Relaxed structures from a DFT study of these cases:
- atomic S on the Al/Ir-terminated IrAl(110) surface; 2.0 S atoms/nm²
- subsurface interstitial S under the Al/Ir-terminated IrAl(110) surface; 2.0 S atoms/nm²

They can include metastable forms, forms that only their symmetry keeps from distorting, and reference structures, such as a clean host or a free molecule. Many lattices were held, and may come from another functional. Learned potentials proposed many of the starting structures, and made any amorphous part.

A slab (24 Al, 24 Ir and 1 S atoms), relaxed in rev-vdW-DF2 with the first 16 atoms held:
49
Lattice="7.3646 0 0 -2.4549 6.9434 0 0 0 24.1" pbc="T T F"
Al 3.682 0 5.5
Ir 6.137 0.868 5.5
Al 1.227 1.736 5.5
Ir 3.682 2.604 5.5
Al -1.227 3.472 5.5
Ir 1.227 4.34 5.5
Al 3.682 5.207 5.5
Ir -1.227 6.075 5.5
Al 0 0 7.626
Ir 2.455 0.868 7.626
Al 4.91 1.736 7.626
Ir 0 2.604 7.626
Al 2.455 3.472 7.626
Ir 4.91 4.34 7.626
Al 0 5.207 7.626
Ir 2.455 6.075 7.626
Al 3.682 0 9.738
Al 1.228 1.736 9.734
Al -1.227 3.471 9.738
Al 3.682 5.207 9.738
Ir 6.138 0.868 9.754
Ir 3.683 2.605 9.755
Ir 1.229 4.341 9.755
Ir -1.227 6.076 9.754
Ir 2.452 0.87 11.855
Al 4.9 1.737 11.893
Ir 0.004 2.601 11.855
Al 2.453 3.468 11.9
Ir 4.907 4.335 11.866
Al 0.005 5.198 11.893
Ir 2.452 6.071 11.866
Al 4.906 6.938 11.895
Ir 6.126 0.885 13.944
Ir -1.207 6.071 13.944
Ir 3.653 2.589 13.983
Al 6.138 3.462 14.019
Ir 1.223 4.307 13.982
Al 3.685 5.211 14.033
Al 1.218 6.941 14.019
Al 1.217 1.72 14.054
Ir 4.944 4.292 16.017
Ir 2.398 6.092 16.017
Ir 2.348 0.781 16.105
Ir -0.046 2.474 16.104
Al 4.834 6.836 16.221
Al 4.864 1.713 16.281
Al 2.543 3.597 16.313
Al -0.006 5.157 16.282
S 1.595 2.257 17.862

A slab (24 Al, 24 Ir and 1 S atoms), relaxed in rev-vdW-DF2 with the first 16 atoms held:
49
Lattice="7.3646 0 0 -2.4549 6.9434 0 0 0 24.1" pbc="T T F"
Al 3.682 0 5.5
Ir 6.137 0.868 5.5
Al 1.227 1.736 5.5
Ir 3.682 2.604 5.5
Al -1.227 3.472 5.5
Ir 1.227 4.34 5.5
Al 3.682 5.207 5.5
Ir -1.227 6.075 5.5
Al 0 0 7.626
Ir 2.455 0.868 7.626
Al 4.91 1.736 7.626
Ir 0 2.604 7.626
Al 2.455 3.472 7.626
Ir 4.91 4.34 7.626
Al 0 5.207 7.626
Ir 2.455 6.075 7.626
Al 1.226 1.736 9.737
Al -1.226 3.471 9.737
Al 3.681 5.208 9.737
Al 1.228 6.942 9.737
Ir 6.137 0.867 9.753
Ir 3.682 2.603 9.764
Ir 1.227 4.339 9.753
Ir -1.228 6.075 9.75
Ir 2.448 0.857 11.869
Al 4.91 1.735 11.886
Ir 0 2.604 11.86
Al 2.455 3.471 11.886
Ir 4.918 4.35 11.869
Al -0.008 5.213 11.89
Ir 2.455 6.075 11.86
Al -2.446 6.938 11.89
Ir 6.146 0.863 13.934
Ir 1.221 4.346 13.934
Al 3.68 0.006 14.031
Al 1.234 1.735 14.031
Ir 3.683 2.604 13.952
Al 6.132 3.474 14.031
Al 3.687 5.203 14.031
Ir -1.226 6.076 14.012
Ir 0.002 2.606 16.004
Ir 2.457 6.078 16.004
Ir 2.46 0.874 16.055
Ir 4.908 4.337 16.055
Al 5.032 1.654 16.198
Al 2.337 3.559 16.198
Al -0.026 5.229 16.311
Al -2.425 6.926 16.311
S 3.675 2.593 17.788

A slab (24 Al, 24 Ir and 1 S atoms), relaxed in rev-vdW-DF2 with the first 16 atoms held:
49
Lattice="7.3646 0 0 -2.4549 6.9434 0 0 0 24.1" pbc="T T F"
Al 3.682 0 5.5
Ir 6.137 0.868 5.5
Al 1.227 1.736 5.5
Ir 3.682 2.604 5.5
Al -1.227 3.472 5.5
Ir 1.227 4.34 5.5
Al 3.682 5.207 5.5
Ir -1.227 6.075 5.5
Al 0 0 7.626
Ir 2.455 0.868 7.626
Al 4.91 1.736 7.626
Ir 0 2.604 7.626
Al 2.455 3.472 7.626
Ir 4.91 4.34 7.626
Al 0 5.207 7.626
Ir 2.455 6.075 7.626
Al 1.242 1.712 9.727
Ir 3.669 2.604 9.731
Al 6.128 3.481 9.715
Ir 1.257 4.353 9.735
Ir 6.139 0.851 9.76
Al 3.671 5.21 9.786
Ir -1.241 6.067 9.776
Al 1.206 6.897 9.76
Al 4.702 1.561 11.697
Ir 0.083 2.701 11.729
Ir 2.387 0.839 11.919
Al 2.499 3.418 11.941
Ir 4.904 4.335 11.885
Al 7.281 0.016 11.973
Al 0.008 5.222 11.97
Ir 2.458 6.027 11.993
S 5.896 2.395 13.35
Ir 1.293 4.195 14
Ir -1.322 6.071 13.968
Ir 3.588 2.382 14.183
Al 1.128 1.64 14.347
Al 1.108 6.712 14.289
Al 3.728 4.939 14.38
Ir 5.979 0.485 14.492
Al -1.001 3.863 14.889
Ir 2.361 0.595 16.318
Ir 2.292 5.758 16.388
Ir -0.062 2.33 16.495
Al 4.785 1.5 16.624
Al 2.326 3.199 16.562
Ir 4.727 4.103 16.561
Al 4.825 6.669 16.646
Al -0.119 5.049 17.1

A slab (24 Al, 24 Ir and 1 S atoms), relaxed in rev-vdW-DF2 with the first 16 atoms held:
49
Lattice="7.3646 0 0 -2.4549 6.9434 0 0 0 24.1" pbc="T T F"
Al 3.682 0 5.5
Ir 6.137 0.868 5.5
Al 1.227 1.736 5.5
Ir 3.682 2.604 5.5
Al -1.227 3.472 5.5
Ir 1.227 4.34 5.5
Al 3.682 5.207 5.5
Ir -1.227 6.075 5.5
Al 0 0 7.626
Ir 2.455 0.868 7.626
Al 4.91 1.736 7.626
Ir 0 2.604 7.626
Al 2.455 3.472 7.626
Ir 4.91 4.34 7.626
Al 0 5.207 7.626
Ir 2.455 6.075 7.626
Ir 6.124 0.867 9.73
Al 1.218 1.745 9.715
Ir 3.711 2.615 9.735
Al 1.241 6.92 9.728
Al 6.125 3.474 9.785
Ir 1.213 4.331 9.775
Al 3.662 5.161 9.761
Ir -1.226 6.059 9.759
Ir 2.532 0.964 11.731
Al 4.707 6.771 11.702
Al 4.953 1.68 11.937
Ir -0.007 2.598 11.884
Ir 2.389 6.046 11.915
Al 2.464 3.485 11.967
Ir 4.913 4.292 11.988
Al -0.084 5.225 11.97
S 0.983 0.673 13.363
Ir 3.753 2.457 13.995
Ir 1.131 4.338 13.962
Ir 6.041 0.641 14.182
Al 3.561 4.973 14.288
Al 6.188 3.2 14.384
Al 1.124 6.847 14.351
Ir -1.39 5.693 14.488
Al 1.467 2.138 14.901
Ir 2.358 5.796 16.318
Ir 4.742 4.017 16.385
Ir 2.387 0.586 16.501
Al 4.775 1.459 16.558
Ir -0.183 2.356 16.566
Al -0.087 4.922 16.637
Al 4.781 6.698 16.621
Al 2.337 3.311 17.122

A slab (24 Al, 24 Ir and 1 S atoms), relaxed in rev-vdW-DF2 with the first 16 atoms held:
49
Lattice="7.3646 0 0 -2.4549 6.9434 0 0 0 24.1" pbc="T T F"
Al 3.682 0 5.5
Ir 6.137 0.868 5.5
Al 1.227 1.736 5.5
Ir 3.682 2.604 5.5
Al -1.227 3.472 5.5
Ir 1.227 4.34 5.5
Al 3.682 5.207 5.5
Ir -1.227 6.075 5.5
Al 0 0 7.626
Ir 2.455 0.868 7.626
Al 4.91 1.736 7.626
Ir 0 2.604 7.626
Al 2.455 3.472 7.626
Ir 4.91 4.34 7.626
Al 0 5.207 7.626
Ir 2.455 6.075 7.626
Al 3.646 0.037 9.694
Ir 1.208 4.312 9.707
Al 3.729 5.185 9.694
Ir 6.154 0.892 9.762
Al 1.227 1.76 9.801
Ir 3.708 2.611 9.76
Al -1.205 3.479 9.801
Ir -1.23 6.102 9.76
Ir 2.401 6 11.595
Ir 2.501 0.906 11.89
Al 2.515 3.455 11.916
Ir 4.93 4.395 11.89
Al -0.036 5.258 11.915
Al 0.014 0.065 11.956
Al 4.966 1.772 11.957
Ir 0.034 2.651 11.984
S 2.764 6.52 13.696
Ir 1.347 4.508 13.918
Ir 3.852 2.72 14.011
Ir -1.173 6.273 14.008
Al 1.425 2.013 14.319
Al -1.03 3.749 14.317
Ir 6.439 1.293 14.399
Al 3.397 0.31 14.566
Al 4.069 5.046 14.553
Ir 0.272 2.989 16.38
Ir 2.663 6.371 16.396
Ir 2.592 1.291 16.516
Ir 5.259 4.609 16.507
Al 0.214 0.295 16.599
Al 5.118 2.036 16.6
Al 2.713 3.827 16.752
Al 0.246 5.57 16.759

A slab (24 Al, 24 Ir and 1 S atoms), relaxed in rev-vdW-DF2 with the first 16 atoms held:
49
Lattice="7.3646 0 0 -2.4549 6.9434 0 0 0 24.1" pbc="T T F"
Al 3.682 0 5.5
Ir 6.137 0.868 5.5
Al 1.227 1.736 5.5
Ir 3.682 2.604 5.5
Al -1.227 3.472 5.5
Ir 1.227 4.34 5.5
Al 3.682 5.207 5.5
Ir -1.227 6.075 5.5
Al 0 0 7.626
Ir 2.455 0.868 7.626
Al 4.91 1.736 7.626
Ir 0 2.604 7.626
Al 2.455 3.472 7.626
Ir 4.91 4.34 7.626
Al 0 5.207 7.626
Ir 2.455 6.075 7.626
Al 3.677 0.003 9.736
Al 1.224 1.745 9.749
Ir 1.227 4.338 9.713
Al 3.689 5.202 9.744
Ir 6.139 0.874 9.757
Ir 3.691 2.603 9.767
Al -1.222 3.474 9.75
Ir -1.234 6.077 9.753
Ir 2.445 6.086 11.826
Al 7.352 0.013 11.929
Ir 2.442 0.862 11.861
Ir -0.003 2.606 11.882
Al 2.456 3.472 11.868
Ir 4.925 4.351 11.885
Al -0.017 5.214 11.878
Al 4.973 1.716 11.957
Ir 3.689 2.631 13.941
Ir 1.204 4.382 13.893
Al 3.764 0.092 13.961
Al 3.654 5.132 13.979
Al 1.196 1.831 14.066
Ir -1.144 6.069 14.055
Al 6.096 3.406 14.171
S 6.644 0.434 14.557
Ir 2.543 1.126 16.029
Ir 5.256 1.387 16.133
Ir 1.639 5.878 16.104
Ir 0.19 3.374 16.23
Al 2.741 3.599 16.235
Ir 4.201 5.75 16.396
Al -0.699 5.742 16.685
Al 0.272 1.08 17.095
Al 5.262 3.62 17.098

A slab (24 Al, 24 Ir and 1 S atoms), relaxed in rev-vdW-DF2 with the first 16 atoms held:
49
Lattice="7.3646 0 0 -2.4549 6.9434 0 0 0 24.1" pbc="T T F"
Al 3.682 0 5.5
Ir 6.137 0.868 5.5
Al 1.227 1.736 5.5
Ir 3.682 2.604 5.5
Al -1.227 3.472 5.5
Ir 1.227 4.34 5.5
Al 3.682 5.207 5.5
Ir -1.227 6.075 5.5
Al 0 0 7.626
Ir 2.455 0.868 7.626
Al 4.91 1.736 7.626
Ir 0 2.604 7.626
Al 2.455 3.472 7.626
Ir 4.91 4.34 7.626
Al 0 5.207 7.626
Ir 2.455 6.075 7.626
Al 1.264 1.699 9.695
Al 6.091 3.493 9.695
Ir 1.247 4.367 9.708
Ir 6.119 0.842 9.762
Ir 3.684 2.577 9.76
Al 3.659 5.2 9.8
Ir -1.253 6.068 9.76
Al 1.228 6.919 9.8
Ir 0.052 2.677 11.596
Ir 2.41 0.829 11.891
Al 2.49 3.419 11.916
Ir 4.888 4.284 11.891
Al -0.061 5.223 11.916
Al 4.894 1.671 11.955
Ir 2.421 6.027 11.986
Al 4.853 6.907 11.955
S -0.316 2.157 13.697
Ir 1.106 4.167 13.92
Ir 3.631 2.405 14.011
Ir -1.398 5.962 14.01
Al 3.483 4.928 14.318
Al 1.03 6.663 14.318
Ir 5.835 0.44 14.404
Al 1.514 1.428 14.552
Al 5.751 3.639 14.553
Ir -0.207 2.311 16.391
Ir 2.182 5.691 16.381
Ir 2.316 0.448 16.508
Ir 4.56 4.07 16.507
Al 4.696 1.442 16.602
Al 4.704 6.644 16.602
Al 2.207 3.11 16.754
Al -0.259 4.853 16.754

A slab (24 Al, 24 Ir and 1 S atoms), relaxed in rev-vdW-DF2 with the first 16 atoms held:
49
Lattice="7.3646 0 0 -2.4549 6.9434 0 0 0 24.1" pbc="T T F"
Al 3.682 0 5.5
Ir 6.137 0.868 5.5
Al 1.227 1.736 5.5
Ir 3.682 2.604 5.5
Al -1.227 3.472 5.5
Ir 1.227 4.34 5.5
Al 3.682 5.207 5.5
Ir -1.227 6.075 5.5
Al 0 0 7.626
Ir 2.455 0.868 7.626
Al 4.91 1.736 7.626
Ir 0 2.604 7.626
Al 2.455 3.472 7.626
Ir 4.91 4.34 7.626
Al 0 5.207 7.626
Ir 2.455 6.075 7.626
Al 1.226 1.736 9.734
Al -1.226 3.47 9.734
Al 3.669 5.217 9.724
Al 1.242 6.934 9.724
Ir 6.137 0.866 9.761
Ir 3.683 2.603 9.754
Ir 1.229 4.341 9.761
Ir -1.227 6.075 9.754
Ir 2.484 0.848 11.825
Ir 0.002 2.604 11.849
Ir 4.882 4.36 11.824
Al 4.906 1.742 11.904
Al 2.461 3.466 11.904
Al -0.006 5.21 11.904
Ir 2.456 6.075 11.885
Al -2.446 6.94 11.904
Ir 6.143 0.873 13.941
Ir 1.226 4.335 13.94
Al 1.494 1.55 13.958
Ir 3.685 2.605 14.008
Al 5.878 3.657 13.955
Ir -1.225 6.076 14.008
Al 3.65 5.231 14.112
Al 1.264 6.919 14.111
S 0.003 2.603 15.111
Ir 2.459 6.077 16.108
Ir 2.501 0.839 16.205
Ir 4.873 4.368 16.203
Al 4.877 1.749 16.539
Al 2.499 3.46 16.535
Al -0.019 5.239 16.536
Al -2.424 6.91 16.536
Ir 0.016 2.602 17.228
